Relaxed crystal structures

Pd2AuIn4Ga2 (C2/m), relaxed in r2SCAN:
{"group": "C2/m", "cell": {"a": 18.684, "b": 4.305, "c": 9.302, "beta": 98.66}, "sites": [["Pd", "4i", 0.1625, 0, 0.046], ["Pd", "4i", 0.2209, 0, 0.5795], ["Au", "4i", 0.4858, 0, 0.3336], ["In", "4i", 0.0645, 0, 0.2427], ["In", "4i", 0.1114, 0, 0.7431], ["In", "4i", 0.3715, 0, 0.5103], ["In", "4i", 0.4248, 0, 0.0266], ["Ga", "4i", 0.2236, 0, 0.3048], ["Ga", "4i", 0.2626, 0, 0.8844]]}
